Relaxed surfaces of Na2Cl2Li (P-3m1)

Miller indices refer to the conventional cell with roughly a = 3.7 Å, c = 18.9 Å. A slab's termination, or an adsorbate's site, needn't be the most stable one. Unless it was free, the lattice is the bulk crystal's, which may come from another functional.

A (01-14) slab (16 Cl, 8 Li and 16 Na atoms), relaxed in r2SCAN+rVV10:
40
Lattice="3.739 0 0 0 22.9805 0 0 0 23.0735" pbc="T T F"
Na 1.87 9.96 7.425
Cl 0 12.012 7.38
Cl 0 19.522 7.416
Na 1.87 5.999 7.542
Cl 0 15.507 7.533
Na 1.87 17.496 7.469
Cl 0 0.059 7.587
Na 1.87 2.03 7.569
Li 1.87 13.756 7.693
Li 1.87 21.288 7.747
Cl 1.87 13.778 10.136
Li 0 15.577 10.118
Na 0 19.321 10.149
Li 0 0.15 10.237
Na 0 3.964 10.175
Na 0 7.865 10.156
Na 0 11.707 10.153
Cl 1.87 17.337 10.228
Cl 1.87 21.324 10.186
Cl 1.87 1.893 10.32
Cl 0 0.168 12.846
Cl 0 15.612 12.753
Li 1.87 17.355 12.837
Cl 0 3.727 12.938
Na 1.87 5.798 12.921
Na 1.87 9.64 12.918
Na 1.87 13.541 12.898
Cl 0 19.162 12.888
Na 1.87 21.165 12.924
Li 1.87 1.928 12.956
Li 0 19.197 15.327
Li 0 3.749 15.38
Cl 1.87 1.999 15.541
Na 0 11.507 15.532
Na 0 15.476 15.504
Cl 1.87 17.446 15.486
Na 0 0.01 15.605
Na 0 7.546 15.648
Cl 1.87 5.494 15.694
Cl 1.87 20.963 15.657

A (0001) slab (4 Cl, 2 Li and 4 Na atoms), relaxed in r2SCAN+rVV10 with the first 5 atoms held:
10
Lattice="3.739 0 0 -1.8695 3.2381 0 0 0 30.5966" pbc="T T F"
Cl 1.87 1.079 12.012
Na 0 0 13.695
Cl 0 2.159 15.379
Li 1.87 1.079 16.807
Cl 0 0 18.238
Na 1.87 1.079 7.39
Cl 0 0 9.152
Li 0 2.159 10.588
Na 0 2.159 19.979
Na 0 0 23.072

A (01-13) slab (32 Cl, 16 Li and 32 Na atoms), relaxed in r2SCAN+rVV10:
80
Lattice="3.739 0 0 0 42.6478 0 0 0 26.3503" pbc="T T F"
Na 0 8.752 8.02
Na 0 12.44 8.007
Cl 1.87 14.448 8.082
Cl 0 35.677 8.217
Na 1.87 33.701 8.298
Li 0 16.134 8.592
Cl 1.87 17.871 8.629
Li 1.87 37.385 8.744
Na 0 19.836 8.796
Cl 0 39.088 8.754
Na 1.87 41.056 8.873
Cl 0 0.392 9.002
Cl 1.87 21.83 8.981
Li 1.87 2.108 9.496
Cl 0 3.824 9.506
Li 0 23.519 9.516
Na 1.87 5.794 9.57
Cl 1.87 25.261 9.553
Na 0 27.204 9.739
Na 0 30.961 10.084
Na 1.87 10.184 10.66
Na 1.87 13.842 10.824
Cl 0 15.866 11.026
Na 0 35.084 10.979
Li 1.87 17.65 11.209
Cl 1.87 37.112 11.183
Li 0 38.917 11.354
Cl 0 19.353 11.523
Cl 1.87 40.618 11.611
Na 1.87 21.312 11.684
Na 0 42.595 11.71
Cl 1.87 1.924 11.929
Cl 0 23.277 11.949
Li 0 3.71 12.086
Li 1.87 25.048 12.187
Cl 1.87 5.439 12.352
Na 0 7.475 12.416
Cl 0 26.738 12.491
Na 1.87 28.773 12.592
Na 1.87 32.481 12.869
Na 0 11.642 13.481
Na 0 15.35 13.758
Cl 1.87 17.385 13.859
Na 1.87 36.648 13.935
Cl 0 38.683 13.999
Li 0 19.075 14.164
Li 1.87 40.413 14.264
Cl 1.87 20.846 14.402
Cl 0 42.199 14.421
Na 1.87 1.528 14.64
Cl 0 3.505 14.739
Na 0 22.811 14.666
Cl 1.87 24.77 14.827
Li 1.87 5.206 14.996
Li 0 26.473 15.141
Cl 0 7.011 15.168
Cl 1.87 28.257 15.324
Na 1.87 9.039 15.371
Na 0 30.281 15.526
Na 0 33.939 15.691
Na 1.87 13.162 16.267
Na 1.87 16.919 16.611
Cl 0 18.862 16.797
Li 1.87 20.604 16.834
Na 0 38.329 16.78
Cl 1.87 40.299 16.844
Li 0 42.015 16.855
Cl 1.87 1.083 17.348
Cl 0 22.293 17.37
Na 0 3.067 17.477
Cl 1.87 5.035 17.597
Li 0 6.738 17.606
Na 1.87 24.287 17.554
Cl 0 26.252 17.721
Li 1.87 27.989 17.758
Cl 1.87 8.446 18.134
Na 0 10.422 18.053
Cl 0 29.675 18.269
Na 1.87 31.683 18.343
Na 1.87 35.371 18.33

A (01-12) slab (16 Cl, 8 Li and 16 Na atoms), relaxed in r2SCAN+rVV10:
40
Lattice="3.739 0 0 0 20.057 0 0 0 28.1274" pbc="T T F"
Na 0 12.826 7.727
Cl 1.87 14.79 7.979
Li 0 16.406 8.748
Cl 1.87 18.092 9.004
Na 0 20.017 9.444
Na 1.87 10.139 9.626
Cl 1.87 1.897 9.891
Na 1.87 13.8 10.628
Li 0 3.518 10.654
Cl 1.87 5.206 10.942
Cl 0 15.776 11.104
Na 0 7.15 11.325
Li 1.87 17.517 11.558
Cl 0 19.155 12.078
Na 1.87 1.028 12.493
Na 0 11.058 12.554
Cl 0 2.941 13.027
Li 1.87 4.676 13.465
Na 0 14.857 13.737
Cl 0 6.344 14.006
Cl 1.87 16.849 14.121
Na 1.87 8.336 14.391
Li 0 18.517 14.662
Cl 1.87 0.195 15.101
Na 0 2.108 15.635
Na 1.87 12.135 15.573
Cl 1.87 4.039 16.05
Li 0 5.676 16.569
Na 1.87 16.044 16.802
Cl 1.87 7.418 17.023
Cl 0 17.987 17.185
Na 0 9.394 17.5
Li 1.87 19.676 17.473
Cl 0 1.239 18.237
Na 0 13.055 18.501
Na 1.87 3.176 18.683
Cl 0 5.102 19.123
Li 1.87 6.787 19.38
Cl 0 8.404 20.148
Na 1.87 10.367 20.401
